Relaxed structures: Cmcm FeAl6(100) on R-3m CdCN2(01-12)

1 cell of FeAl6(100) on 3 of CdCN2(01-12), with [010] along [20-2-1]; the film is strained by +3.3% and −2.3% in the plane and +0.1% along its normal. The learned potential PET-MAD placed the film on the substrate, for up to three pairs of terminations. DFT then relaxed up to 6 Å on each side of the interface, with the rest of the substrate held and the rest of the film rigid, and the same atoms of each slab alone.

The interface (48 Al, 21 C, 21 Cd, 8 Fe and 42 N atoms), relaxed in r2SCAN+rVV10:
140
Lattice="3.5329 5.2726 0 -7.0657 5.2726 0 0 0 48" pbc="T T F"
N -1.763 1.879 7.431
N -5.296 7.151 7.431
N -1.763 7.151 7.431
C -5.296 5.977 7.743
C -1.764 5.977 7.743
C 1.769 5.977 7.743
Cd -3.53 3.27 7.83
Cd 0.003 3.27 7.83
Cd -3.53 8.543 7.83
N -5.297 4.783 8.08
N -1.764 4.783 8.08
N 1.769 4.783 8.08
N -3.534 3.132 10.182
N -0.001 3.132 10.182
N -3.534 8.405 10.182
Cd -5.3 4.621 10.519
Cd -1.767 4.621 10.519
Cd 1.765 4.621 10.519
C 0 1.978 10.59
C -3.533 7.251 10.59
C 0 7.251 10.59
N 0.001 0.822 10.997
N -3.532 6.094 10.997
N 0.001 6.095 10.997
N -5.299 4.309 12.879
N -1.766 4.309 12.879
N 1.766 4.309 12.879
Cd 0 0.538 13.355
C -1.766 3.175 13.355
C 1.766 3.174 13.355
Cd -3.533 5.811 13.355
Cd 0 5.811 13.355
C -1.766 8.447 13.355
N -1.766 2.04 13.831
N -5.299 7.313 13.831
N -1.766 7.313 13.831
N 0 0.22 15.701
N -3.533 5.492 15.701
N 0 5.492 15.701
Cd -1.766 1.722 16.176
C -3.533 4.358 16.176
C 0 4.358 16.176
Cd -5.299 6.994 16.176
Cd -1.766 6.994 16.176
C -3.533 9.631 16.176
N -3.533 3.224 16.652
N 0 3.224 16.652
N -3.533 8.496 16.652
N -1.766 1.403 18.522
N -5.299 6.676 18.522
N -1.766 6.676 18.522
Cd -3.533 2.905 18.998
Cd 0 2.905 18.998
C -5.299 5.542 18.998
C -1.766 5.542 18.998
C 1.766 5.542 18.998
Cd -3.533 8.178 18.998
N -5.299 4.408 19.474
N -1.766 4.407 19.474
N 1.766 4.407 19.474
N -0.039 2.447 21.318
N -3.551 7.931 21.336
N -3.511 2.661 21.357
C 0.026 6.755 21.749
Cd -5.304 4.113 21.786
Cd -1.7 4.104 21.777
Cd 1.731 4.122 21.827
C -3.55 6.787 21.777
C -0.026 1.389 21.929
N 0.027 5.601 22.145
N -3.55 5.64 22.212
N 0.002 0.309 22.541
N 1.356 3.28 23.953
N -1.667 3.89 24.128
N -1.613 8.928 24.117
Cd -3.448 5.247 24.451
C -5.353 7.582 24.556
C -1.651 7.824 24.611
C -1.896 2.828 24.697
Cd -3.589 10.419 24.832
N -1.72 6.715 25.167
N -2.087 1.797 25.318
N -5.039 6.602 25.284
Cd 0.071 4.837 25.409
Al 2.289 4.289 27.061
Al -1.735 6.732 27.071
Al -4.54 6.834 27.138
Al 1.09 7.065 27.168
Al -4.474 3.921 27.923
Al 0.125 2.771 28.074
Al -2.01 4.308 28.209
Fe 0.159 5.199 28.298
Al -6.489 5.489 28.425
Fe -3.057 8.269 28.493
Al 2.051 3.934 29.637
Al -1.286 6.86 29.606
Al -4.07 6.434 29.749
Al 1.508 6.734 29.739
Al -0.466 4.319 30.607
Al 0.468 1.605 30.713
Al -3.228 3.931 30.658
Al -2.433 9.229 30.655
Fe -1.478 2.524 32.029
Al 2.039 5.321 32
Al -2.532 6.35 31.996
Al -0.096 6.879 32.032
Al -4.591 8.002 32.048
Fe -4.752 5.569 32.052
Al 0.433 1.395 33.329
Al -3.103 4.033 33.315
Al -0.305 4.254 33.367
Al -2.37 9.091 33.367
Al -2.065 1.611 34.359
Al 2.195 4.03 34.397
Al -4.131 6.456 34.359
Al -1.33 6.677 34.413
Al 0.231 2.693 35.706
Al -4.333 3.816 35.708
Al -1.867 4.261 35.705
Fe 0.313 5.142 35.708
Al -6.44 5.373 35.706
Fe -2.978 8.197 35.707
Al 2.2 4.036 37.033
Al -2.106 1.571 37.097
Al -4.115 6.511 37.1
Al -1.342 6.666 37.051
Al -0.317 4.215 37.974
Al -2.349 9.124 37.977
Al 0.424 1.393 38.074
Al -3.099 4.05 38.09
Fe -1.488 2.479 39.291
Fe -4.721 5.598 39.301
Al 1.946 5.312 39.603
Al -4.634 8.042 39.61
Al -2.58 6.526 39.667
Al -0.105 6.834 39.662
Al 0.424 1.401 40.633
Al -3.102 4.041 40.63
Al -0.301 4.149 40.581
Al -2.374 9.197 40.586

The strained slab of Cmcm FeAl6(100) alone (48 Al and 8 Fe atoms), relaxed in r2SCAN+rVV10:
56
Lattice="3.5329 5.2726 0 -7.0657 5.2726 0 0 0 26.88" pbc="T T F"
Al 2.066 4.244 6.676
Al -1.616 6.664 6.726
Al -4.412 6.756 6.709
Al 1.155 6.951 6.715
Al -4.516 4.005 7.251
Al 0.005 2.759 7.395
Al -2.053 4.242 7.802
Al -6.533 5.501 7.83
Fe 0.119 5.169 7.982
Fe -3.055 8.322 7.959
Al 1.988 3.906 9.205
Al -1.31 6.929 9.213
Al -4.092 6.446 9.292
Al 1.459 6.796 9.309
Al -2.503 9.294 10.148
Al 0.437 1.595 10.226
Al -3.301 3.921 10.227
Al -0.532 4.295 10.172
Al 2.036 5.316 11.538
Fe -1.49 2.506 11.607
Fe -4.782 5.562 11.597
Al -2.567 6.363 11.556
Al -0.106 6.841 11.599
Al -4.617 7.997 11.587
Al 0.417 1.381 12.878
Al -3.119 4.02 12.865
Al -0.322 4.241 12.917
Al -2.387 9.078 12.916
Al -2.082 1.597 13.908
Al 2.179 4.017 13.947
Al -4.147 6.443 13.909
Al -1.347 6.664 13.963
Al 0.215 2.68 15.256
Al -4.349 3.803 15.258
Al -1.883 4.248 15.255
Fe 0.297 5.129 15.257
Al -6.456 5.36 15.256
Fe -2.994 8.184 15.257
Al 2.184 4.023 16.583
Al -1.359 6.653 16.601
Al 1.411 6.831 16.647
Al -4.131 6.498 16.65
Al -0.333 4.202 17.524
Al -2.366 9.111 17.527
Al 0.408 1.379 17.624
Al -3.116 4.037 17.639
Fe -1.504 2.466 18.841
Fe -4.737 5.585 18.851
Al 1.929 5.299 19.153
Al -2.597 6.513 19.217
Al -0.121 6.821 19.211
Al -4.651 8.029 19.16
Al -0.317 4.135 20.131
Al -2.39 9.184 20.136
Al 0.408 1.388 20.183
Al -3.118 4.028 20.179
